Relaxed point defects in AlRuO4 (P21/c)

Each is one defect in a periodic cell, named by the atoms that it adds and removes. Nearby atoms may have rearranged, and its site needn't be the most stable one. Unless it was free, the lattice is the bulk crystal's, which may come from another functional.

One interstitial As atom (Al16AsO64Ru16, net moment 1 μB), relaxed in r2SCAN with the lattice free:
97
Lattice="-2.1857 -8.9512 4.9146 -0.0421 17.9271 0.0266 -6.4358 17.9273 -9.7627" pbc="T T T"
O -6.345 27.817 -8.374
O -6.335 18.785 -8.137
O -6.368 23.304 -8.073
O -6.392 32.289 -8.057
Al -7.418 20.103 -7.423
Al -7.495 15.632 -7.324
Al -7.552 24.607 -7.266
O -6.004 16.534 -6.6
O -5.994 21.022 -6.622
O -6.027 25.565 -6.598
O -6.073 29.96 -6.599
O -7.443 19.228 -5.741
O -4.717 14.27 -5.642
O -7.453 14.764 -5.625
O -4.721 18.781 -5.626
O -4.745 23.294 -5.629
O -7.457 23.785 -5.637
O -4.732 27.773 -5.593
O -7.492 28.204 -5.642
Ru -5.896 11.176 -4.885
Ru -5.886 15.612 -4.904
Ru -5.807 20.147 -4.895
Ru -5.89 24.685 -4.881
Al -8.629 22.721 -4.839
Al -8.651 26.867 -4.847
O -7.082 8.07 -4.152
O -7.269 21.401 -4.175
O -4.369 7.611 -4.106
O -4.388 12.094 -4.124
O -7.109 12.556 -4.146
O -4.378 16.558 -4.111
O -7.115 16.996 -4.15
O -4.345 21.087 -4.066
O -3.181 9.863 -3.25
O -5.824 10.302 -3.172
O -3.152 14.318 -3.179
O -5.808 14.793 -3.173
O -3.164 18.804 -3.19
O -3.196 23.321 -3.181
O -5.862 23.709 -3.185
O -5.792 19.268 -3.15
Ru -1.657 8.955 -2.455
Ru -1.655 4.525 -2.418
Al -4.332 6.7 -2.421
Ru -6.99 8.928 -2.433
Al -4.312 11.161 -2.433
Ru -7.011 13.424 -2.427
Ru -1.678 13.421 -2.406
Al -4.364 15.712 -2.395
Ru -1.642 17.908 -2.411
Ru -6.966 17.954 -2.402
Al -4.306 20.157 -2.422
Ru -7.038 22.356 -2.403
O -2.8 3.133 -1.681
O -5.475 3.543 -1.67
O -2.839 7.62 -1.7
O -5.489 8.027 -1.659
O -2.861 12.055 -1.674
O -5.488 12.535 -1.653
O -2.849 16.553 -1.671
O -5.47 17.037 -1.587
O -4.306 5.786 -0.776
O -4.305 10.253 -0.764
O -1.548 5.376 -0.699
O -1.575 14.342 -0.701
O -4.29 14.785 -0.724
O -1.554 18.785 -0.687
O -4.259 19.276 -0.73
O -1.373 9.9 -0.644
Ru -2.715 2.218 0.031
Al -5.387 4.443 0.019
Al -0.03 4.476 0.04
Ru -2.785 6.673 0.018
As -0.044 8.631 0.039
Al -5.407 8.93 0.047
Al -5.441 13.463 0.025
Al -5.432 17.956 0.047
Ru -2.861 11.211 0.086
Ru -2.778 15.717 0.052
O -3.92 -0.863 0.748
O -1.168 -1.353 0.794
O -1.174 3.152 0.801
O -3.907 3.571 0.789
O -3.894 8.056 0.785
O -3.94 12.577 0.797
O -1.156 7.586 0.85
O -1.216 12.124 0.912
O -2.626 -3.091 1.755
O -2.594 1.342 1.75
O -2.623 5.794 1.779
O -2.663 10.335 1.805
Al -1.305 11.32 2.618
O -2.292 8.045 3.249
O -2.305 -5.325 3.299
O -2.263 -0.975 3.322
O -2.306 3.485 3.46
Al -2.208 2.275 4.892
